Relaxed structures from a DFT study of the Mo vacancy at the top of the slip by 1/2[11-1] on (112) in Mo (Im-3m)

They can include metastable forms and reference structures, such as a clean host or a free molecule. Learned potentials proposed many of the starting structures, and made any amorphous part.

A guest at one site (Mo101), relaxed in r2SCAN with the slip held:
101
Lattice="0 -8.9119 0 8.1861 4.4559 0 0.6458 -2.228 22.0509" pbc="T T T"
Mo 0.909 -6.685 0.549
Mo 3.638 -6.685 0.549
Mo 0.911 -2.228 0.549
Mo 3.639 -2.228 0.547
Mo 6.367 -2.227 0.551
Mo 6.366 2.228 0.552
Mo 1.817 -4.455 1.841
Mo 4.548 -4.454 1.844
Mo 7.275 -4.457 1.843
Mo 1.819 -0.002 1.845
Mo 4.548 0 1.85
Mo 7.28 0.001 1.847
Mo 2.728 -6.681 3.138
Mo 2.724 -2.23 3.14
Mo 5.458 -2.221 3.135
Mo 8.189 -2.225 3.143
Mo 5.458 2.222 3.137
Mo 8.188 2.223 3.144
Mo 0.905 -8.911 4.422
Mo 3.641 -4.456 4.419
Mo 6.37 -4.455 4.422
Mo 3.63 0 4.438
Mo 0.914 -4.457 4.452
Mo 6.369 -0.001 4.455
Mo 1.815 -6.68 5.731
Mo 4.547 -6.691 5.709
Mo 1.817 -2.233 5.731
Mo 4.548 -2.22 5.708
Mo 7.28 -2.213 5.714
Mo 7.28 2.214 5.714
Mo 5.462 -4.456 6.946
Mo 2.748 -4.454 6.993
Mo 8.188 -4.457 6.965
Mo 2.689 0.001 6.992
Mo 5.46 0 7.011
Mo 8.199 -0.001 7.096
Mo 0.904 -6.63 8.341
Mo 3.637 -6.638 8.33
Mo 0.908 -2.276 8.346
Mo 3.641 -2.273 8.33
Mo 6.368 -2.297 8.298
Mo 6.373 2.292 8.301
Mo 8.368 -4.454 9.617
Mo 2.629 -4.455 9.677
Mo 5.555 -4.457 9.656
Mo 3.096 0.003 9.651
Mo 5.82 -0.005 9.688
Mo 1.558 -6.666 10.958
Mo 4.278 -6.66 11
Mo 4.274 -2.252 11.001
Mo 1.565 -2.243 10.954
Mo 7.014 -2.199 10.966
Mo 7.016 2.196 10.968
Mo 7.907 -4.457 12.246
Mo 7.953 0.003 12.19
Mo 2.439 -8.912 12.255
Mo 2.479 -4.457 12.318
Mo 5.198 -4.457 12.301
Mo 5.187 0 12.255
Mo 6.111 -6.692 13.542
Mo 0.641 -2.232 13.55
Mo 6.111 -2.218 13.544
Mo 0.64 -6.681 13.55
Mo 3.372 -6.69 13.56
Mo 3.371 -2.223 13.561
Mo 1.547 -8.911 14.827
Mo 1.553 -4.456 14.841
Mo 7.016 -4.457 14.843
Mo 4.28 0.001 14.83
Mo 7.012 0 14.818
Mo 4.297 -4.456 14.852
Mo 2.462 -6.684 16.136
Mo 5.195 -6.691 16.134
Mo 2.464 -2.228 16.137
Mo 5.196 -2.222 16.134
Mo 7.922 -2.227 16.13
Mo 7.922 2.228 16.129
Mo 0.646 -8.911 17.424
Mo 3.373 -8.914 17.421
Mo 0.641 -4.455 17.423
Mo 3.376 -4.455 17.426
Mo 6.105 -4.455 17.428
Mo 6.106 -0.001 17.426
Mo 1.557 -6.685 18.72
Mo 4.284 -6.684 18.722
Mo 7.013 -6.684 18.723
Mo 1.555 -2.227 18.721
Mo 4.283 -2.228 18.724
Mo 7.012 -2.228 18.723
Mo 2.465 -8.912 20.016
Mo 2.462 -4.456 20.014
Mo 5.193 -4.456 20.017
Mo 7.925 -4.456 20.016
Mo 5.194 0.001 20.014
Mo 7.924 -0.001 20.015
Mo 0.644 -6.684 21.309
Mo 3.374 -6.685 21.308
Mo 6.103 -6.683 21.304
Mo 0.646 -2.228 21.307
Mo 3.376 -2.227 21.308
Mo 6.104 -2.229 21.308

A guest at one site (Mo101), relaxed in r2SCAN with the slip held:
101
Lattice="0 -8.9119 0 8.1861 4.4559 0 0.6458 -2.228 22.0509" pbc="T T T"
Mo 0.913 -6.684 0.557
Mo 3.639 -6.684 0.552
Mo 0.907 -2.228 0.553
Mo 3.638 -2.228 0.553
Mo 6.363 -2.228 0.551
Mo 6.369 2.228 0.555
Mo 1.821 -4.455 1.845
Mo 4.546 -4.462 1.841
Mo 7.278 -4.456 1.841
Mo 1.82 -0.002 1.846
Mo 4.546 0.005 1.842
Mo 7.277 0.001 1.84
Mo 2.718 -6.684 3.149
Mo 2.732 -2.229 3.13
Mo 5.465 -2.228 3.138
Mo 8.183 -2.228 3.122
Mo 5.458 2.228 3.139
Mo 8.19 2.228 3.14
Mo 0.905 -8.915 4.425
Mo 0.905 -4.452 4.425
Mo 3.641 -4.453 4.415
Mo 6.369 -4.451 4.418
Mo 3.642 -0.005 4.416
Mo 6.367 -0.004 4.418
Mo 1.808 -6.685 5.708
Mo 4.545 -6.684 5.703
Mo 1.825 -2.228 5.712
Mo 4.542 -2.228 5.714
Mo 7.3 -2.228 5.731
Mo 7.267 2.229 5.717
Mo 2.72 -4.478 6.968
Mo 5.46 -4.452 6.974
Mo 8.192 -4.448 6.998
Mo 2.72 0.023 6.967
Mo 5.461 -0.005 6.974
Mo 8.191 -0.008 6.996
Mo 3.584 -6.683 8.248
Mo 0.917 -2.228 8.253
Mo 3.661 -2.228 8.267
Mo 6.416 -2.227 8.261
Mo 6.342 2.228 8.265
Mo 1.855 -8.894 9.527
Mo 1.846 -4.477 9.525
Mo 4.522 -4.444 9.533
Mo 7.272 -4.428 9.508
Mo 4.525 -0.011 9.533
Mo 7.267 -0.026 9.514
Mo 1.537 -6.682 10.922
Mo 4.293 -6.685 11.015
Mo 1.551 -2.229 11.022
Mo 4.285 -2.226 11.042
Mo 7.053 2.23 11.011
Mo 6.986 -2.23 11.059
Mo 2.456 -8.903 12.283
Mo 2.459 -4.467 12.28
Mo 5.193 -4.463 12.319
Mo 7.93 -4.451 12.306
Mo 5.195 0.009 12.318
Mo 7.928 -0.004 12.307
Mo 0.649 -6.683 13.585
Mo 3.364 -6.684 13.571
Mo 6.11 -6.683 13.587
Mo 0.652 -2.23 13.591
Mo 3.371 -2.228 13.595
Mo 6.101 -2.227 13.604
Mo 1.556 -8.908 14.862
Mo 1.555 -4.459 14.862
Mo 4.282 -4.459 14.864
Mo 7.015 -4.457 14.87
Mo 4.282 0.004 14.863
Mo 7.014 -0.001 14.873
Mo 2.466 -6.683 16.153
Mo 5.191 -6.684 16.151
Mo 2.465 -2.227 16.153
Mo 5.192 -2.23 16.155
Mo 7.924 -2.228 16.154
Mo 7.922 2.229 16.156
Mo 0.646 -8.912 17.446
Mo 3.375 -8.911 17.448
Mo 0.647 -4.456 17.447
Mo 3.374 -4.457 17.447
Mo 6.103 -4.455 17.447
Mo 6.102 0 17.447
Mo 1.554 -6.684 18.735
Mo 4.285 -6.684 18.737
Mo 7.012 -6.685 18.737
Mo 1.556 -2.228 18.735
Mo 4.284 -2.228 18.736
Mo 7.013 -2.227 18.739
Mo 2.465 -8.912 20.024
Mo 2.465 -4.456 20.026
Mo 5.192 -4.457 20.025
Mo 7.925 -4.456 20.028
Mo 5.193 0 20.029
Mo 7.922 0.001 20.027
Mo 0.646 -6.685 21.316
Mo 3.373 -6.684 21.313
Mo 6.105 -6.683 21.314
Mo 0.647 -2.227 21.315
Mo 3.373 -2.228 21.313
Mo 6.103 -2.228 21.313

A guest at one site (Mo101), relaxed in r2SCAN with the slip held:
101
Lattice="0 -8.9119 0 8.1861 4.4559 0 0.6458 -2.228 22.0509" pbc="T T T"
Mo 0.911 -6.684 0.554
Mo 3.639 -6.684 0.559
Mo 0.911 -2.228 0.554
Mo 3.638 -2.228 0.559
Mo 6.365 -2.222 0.555
Mo 6.365 2.223 0.555
Mo 1.821 -4.456 1.848
Mo 4.55 -4.457 1.841
Mo 1.817 0.001 1.839
Mo 7.281 -4.456 1.851
Mo 4.54 0 1.863
Mo 7.278 0 1.853
Mo 2.727 -6.682 3.138
Mo 2.727 -2.23 3.137
Mo 5.46 -2.231 3.128
Mo 8.185 -2.232 3.126
Mo 5.46 2.231 3.128
Mo 8.185 2.232 3.127
Mo 0.924 -8.912 4.443
Mo 0.912 -4.455 4.427
Mo 3.645 -4.456 4.418
Mo 6.352 -4.455 4.425
Mo 3.63 -0.001 4.43
Mo 6.367 -0.001 4.422
Mo 1.822 -6.681 5.709
Mo 4.538 -6.708 5.709
Mo 1.826 -2.229 5.71
Mo 4.536 -2.205 5.708
Mo 7.283 -2.235 5.699
Mo 7.282 2.234 5.697
Mo 2.729 -4.456 6.972
Mo 5.467 -4.456 6.976
Mo 8.201 -4.457 6.961
Mo 5.447 0.001 6.963
Mo 8.172 0 6.974
Mo 0.923 -6.699 8.23
Mo 3.625 -6.706 8.249
Mo 0.918 -2.213 8.23
Mo 3.632 -2.205 8.253
Mo 6.364 -2.224 8.255
Mo 6.366 2.223 8.255
Mo 1.849 -8.912 9.454
Mo 1.822 -4.454 9.529
Mo 4.547 -4.458 9.515
Mo 7.297 -4.454 9.534
Mo 4.508 -0.001 9.487
Mo 7.264 -0.001 9.526
Mo 1.549 -6.719 11.011
Mo 4.293 -6.682 11.022
Mo 1.555 -2.196 11.011
Mo 4.288 -2.231 11.023
Mo 7.014 -2.227 11.036
Mo 7.007 2.23 11.036
Mo 2.462 -8.912 12.282
Mo 2.466 -4.456 12.296
Mo 5.194 -4.455 12.31
Mo 7.916 -4.456 12.32
Mo 5.186 0.001 12.295
Mo 7.939 -0.001 12.299
Mo 0.647 -6.684 13.598
Mo 3.373 -6.685 13.588
Mo 6.103 -6.689 13.601
Mo 0.647 -2.228 13.596
Mo 3.374 -2.226 13.589
Mo 6.102 -2.223 13.599
Mo 1.557 -8.911 14.867
Mo 1.558 -4.456 14.868
Mo 4.285 -4.456 14.868
Mo 7.011 -4.457 14.87
Mo 4.281 0 14.868
Mo 7.012 0 14.865
Mo 2.464 -6.683 16.159
Mo 5.192 -6.684 16.157
Mo 2.464 -2.23 16.159
Mo 5.193 -2.226 16.159
Mo 7.923 -2.229 16.16
Mo 7.925 2.228 16.161
Mo 0.646 -4.456 17.449
Mo 3.375 -4.456 17.448
Mo 6.102 -4.456 17.45
Mo 6.105 0 17.448
Mo 0.645 -8.911 17.451
Mo 3.374 -8.911 17.45
Mo 1.555 -6.683 18.74
Mo 4.284 -6.685 18.74
Mo 7.013 -6.685 18.739
Mo 1.557 -2.228 18.741
Mo 4.284 -2.227 18.739
Mo 7.011 -2.227 18.742
Mo 2.465 -8.913 20.03
Mo 2.465 -4.454 20.028
Mo 5.193 -4.457 20.027
Mo 7.923 -4.457 20.029
Mo 5.193 0.001 20.029
Mo 7.923 0.001 20.029
Mo 0.647 -6.683 21.318
Mo 3.373 -6.684 21.318
Mo 6.103 -6.683 21.318
Mo 0.643 -2.228 21.318
Mo 3.377 -2.228 21.322
Mo 6.104 -2.229 21.318

A guest at one site (Mo101), relaxed in r2SCAN with the slip held:
101
Lattice="0 -8.9119 0 8.1861 4.4559 0 0.6458 -2.228 22.0509" pbc="T T T"
Mo 3.622 -6.683 0.545
Mo 0.909 -2.228 0.544
Mo 3.658 -2.228 0.539
Mo 6.384 -2.228 0.543
Mo 6.347 2.228 0.55
Mo 1.814 -4.458 1.815
Mo 4.538 -4.458 1.83
Mo 7.29 -4.428 1.813
Mo 1.816 0.001 1.816
Mo 4.538 0.002 1.829
Mo 7.291 -0.027 1.813
Mo 2.709 -6.684 3.083
Mo 2.723 -2.227 3.098
Mo 5.457 -2.228 3.103
Mo 8.201 -2.228 3.092
Mo 5.473 2.228 3.106
Mo 8.181 2.227 3.109
Mo 0.91 -8.915 4.39
Mo 0.912 -4.454 4.39
Mo 3.639 -4.46 4.398
Mo 6.365 -4.458 4.396
Mo 3.64 0.004 4.399
Mo 6.364 0.002 4.396
Mo 1.823 -6.684 5.685
Mo 4.543 -6.683 5.675
Mo 1.818 -2.228 5.678
Mo 4.546 -2.228 5.672
Mo 7.281 -2.228 5.662
Mo 7.276 2.228 5.686
Mo 2.728 -4.456 6.956
Mo 5.458 -4.45 6.954
Mo 8.186 -4.455 6.951
Mo 2.728 0 6.958
Mo 5.459 -0.006 6.955
Mo 8.186 -0.001 6.95
Mo 0.906 -6.684 8.239
Mo 3.645 -6.683 8.244
Mo 0.909 -2.228 8.247
Mo 3.636 -2.228 8.246
Mo 6.366 -2.228 8.247
Mo 6.367 2.227 8.242
Mo 1.819 -8.909 9.525
Mo 1.818 -4.459 9.528
Mo 4.547 -4.456 9.528
Mo 7.275 -4.455 9.531
Mo 4.552 -0.001 9.534
Mo 7.275 0.001 9.53
Mo 1.553 -6.684 11.037
Mo 4.28 -6.68 11.038
Mo 1.559 -2.228 11.036
Mo 4.286 -2.231 11.035
Mo 7.01 -2.226 11.039
Mo 7.016 2.225 11.037
Mo 2.466 -8.913 12.316
Mo 2.463 -4.454 12.321
Mo 5.195 -4.456 12.319
Mo 7.924 -4.457 12.32
Mo 5.189 0 12.324
Mo 7.924 0.001 12.321
Mo 0.646 -6.685 13.612
Mo 3.374 -6.683 13.609
Mo 6.104 -6.683 13.608
Mo 0.646 -2.226 13.612
Mo 3.375 -2.23 13.61
Mo 6.103 -2.228 13.609
Mo 1.56 -8.912 14.887
Mo 1.553 -4.456 14.884
Mo 4.285 -4.456 14.886
Mo 7.009 -4.456 14.886
Mo 4.284 0 14.883
Mo 7.012 0 14.885
Mo 2.466 -6.683 16.177
Mo 5.192 -6.689 16.173
Mo 2.465 -2.228 16.177
Mo 5.191 -2.223 16.175
Mo 7.924 -2.229 16.172
Mo 7.924 2.229 16.171
Mo 0.643 -8.911 17.458
Mo 3.367 -8.912 17.482
Mo 0.648 -4.455 17.469
Mo 3.375 -4.456 17.459
Mo 6.108 -4.457 17.469
Mo 6.106 0 17.472
Mo 4.287 -6.681 18.747
Mo 7.011 -6.679 18.747
Mo 4.287 -2.231 18.747
Mo 7.011 -2.232 18.746
Mo 1.554 -6.682 18.756
Mo 1.553 -2.231 18.756
Mo 2.452 -8.913 20.047
Mo 2.472 -4.455 20.035
Mo 5.18 -4.455 20.039
Mo 5.193 0 20.04
Mo 7.925 0 20.048
Mo 7.939 -4.456 20.06
Mo 0.651 -6.686 21.326
Mo 3.361 -6.711 21.328
Mo 6.112 -6.682 21.313
Mo 0.653 -2.226 21.325
Mo 3.36 -2.2 21.328
Mo 6.111 -2.23 21.313

A guest at one site (Mo101), relaxed in r2SCAN with the slip held:
101
Lattice="0 -8.9119 0 8.1861 4.4559 0 0.6458 -2.228 22.0509" pbc="T T T"
Mo 0.905 -6.682 0.529
Mo 3.63 -6.681 0.543
Mo 0.904 -2.23 0.528
Mo 3.63 -2.231 0.543
Mo 6.38 -2.2 0.526
Mo 6.381 2.2 0.527
Mo 1.801 -4.456 1.797
Mo 4.563 -4.456 1.818
Mo 7.27 -4.457 1.822
Mo 1.815 0.001 1.809
Mo 4.548 0 1.817
Mo 7.289 0 1.806
Mo 2.73 -6.68 3.111
Mo 2.73 -2.232 3.111
Mo 5.455 -2.231 3.109
Mo 8.187 -2.231 3.102
Mo 5.454 2.231 3.109
Mo 8.188 2.232 3.102
Mo 0.909 -8.913 4.39
Mo 0.911 -4.456 4.399
Mo 3.633 -4.455 4.387
Mo 6.366 -4.456 4.399
Mo 3.636 -0.001 4.386
Mo 6.374 0.001 4.377
Mo 1.818 -6.683 5.685
Mo 4.549 -6.689 5.684
Mo 1.818 -2.228 5.685
Mo 4.549 -2.223 5.684
Mo 7.276 -2.229 5.68
Mo 7.276 2.228 5.68
Mo 2.732 -4.457 6.955
Mo 5.457 -4.456 6.954
Mo 8.188 -4.456 6.957
Mo 2.73 0 6.956
Mo 5.458 0 6.957
Mo 8.18 0 6.953
Mo 0.909 -6.684 8.247
Mo 0.911 -2.229 8.247
Mo 3.637 -2.23 8.25
Mo 3.639 -6.682 8.251
Mo 6.367 -2.229 8.252
Mo 6.366 2.231 8.251
Mo 1.822 -8.911 9.529
Mo 1.815 -4.457 9.529
Mo 4.542 -4.455 9.533
Mo 7.278 -4.458 9.53
Mo 4.551 0 9.528
Mo 7.279 0.001 9.532
Mo 1.553 -6.685 11.038
Mo 4.281 -6.684 11.043
Mo 1.554 -2.226 11.04
Mo 4.289 -2.228 11.038
Mo 7.017 -2.227 11.041
Mo 7.01 2.227 11.042
Mo 2.466 -8.914 12.319
Mo 2.465 -4.455 12.318
Mo 5.195 -4.454 12.321
Mo 7.921 -4.455 12.323
Mo 5.192 -0.002 12.32
Mo 7.923 0 12.324
Mo 0.652 -6.684 13.617
Mo 3.374 -6.684 13.613
Mo 6.102 -6.684 13.614
Mo 0.644 -2.228 13.613
Mo 3.375 -2.228 13.616
Mo 6.1 -2.227 13.615
Mo 1.556 -8.912 14.89
Mo 1.556 -4.455 14.89
Mo 4.283 -4.461 14.886
Mo 7.014 -4.456 14.885
Mo 4.283 0.006 14.887
Mo 7.014 -0.001 14.886
Mo 2.457 -6.685 16.194
Mo 5.196 -6.683 16.184
Mo 2.466 -2.227 16.171
Mo 5.199 -2.229 16.183
Mo 7.92 -2.228 16.171
Mo 7.923 2.229 16.18
Mo 0.644 -8.916 17.468
Mo 3.378 -8.915 17.461
Mo 0.645 -4.453 17.469
Mo 3.377 -4.453 17.461
Mo 6.102 -4.452 17.459
Mo 6.102 -0.004 17.459
Mo 1.562 -2.227 18.748
Mo 1.543 -6.684 18.765
Mo 4.284 -6.684 18.754
Mo 7.017 -6.684 18.761
Mo 4.269 -2.228 18.752
Mo 7.03 -2.228 18.773
Mo 2.451 -8.884 20.043
Mo 2.452 -4.484 20.044
Mo 5.202 -4.453 20.027
Mo 7.928 -4.454 20.042
Mo 5.202 -0.003 20.028
Mo 7.927 -0.002 20.041
Mo 3.359 -6.684 21.311
Mo 6.083 -6.684 21.316
Mo 0.646 -2.228 21.311
Mo 3.394 -2.228 21.305
Mo 6.118 -2.228 21.31
